Relaxed crystal structures

La4N3 (R-3m), relaxed in r2SCAN+rVV10:
{"group": "R-3m", "cell": {"a": 3.714, "c": 38.265}, "sites": [["La", "6c", 0, 0, 0.1158], ["La", "6c", 0, 0, 0.3716], ["N", "3a", 0, 0, 0], ["N", "6c", 0, 0, 0.2484]]}

La4N3 (C2/m), relaxed in r2SCAN+rVV10:
{"group": "C2/m", "cell": {"a": 12.46, "b": 3.715, "c": 6.529, "beta": 101.13}, "sites": [["La", "4i", 0.1247, 0, 0.3827], ["La", "4i", 0.3649, 0, 0.143], ["N", "4i", 0.7589, 0, 0.2543], ["N", "2d", 0, 0.5, 0.5]]}

HoB (Cmcm), relaxed in r2SCAN+rVV10:
{"group": "Cmcm", "cell": {"a": 3.51, "b": 12.732, "c": 3.168}, "sites": [["Ho", "4c", 0, 0.126, 0.25], ["B", "4c", 0, 0.4762, 0.25]]}

La4N3 (R-3m), relaxed in rev-vdW-DF2:
{"group": "R-3m", "cell": {"a": 3.707, "c": 38.021}, "sites": [["La", "6c", 0, 0, 0.1164], ["La", "6c", 0, 0, 0.372], ["N", "3a", 0, 0, 0], ["N", "6c", 0, 0, 0.2481]]}
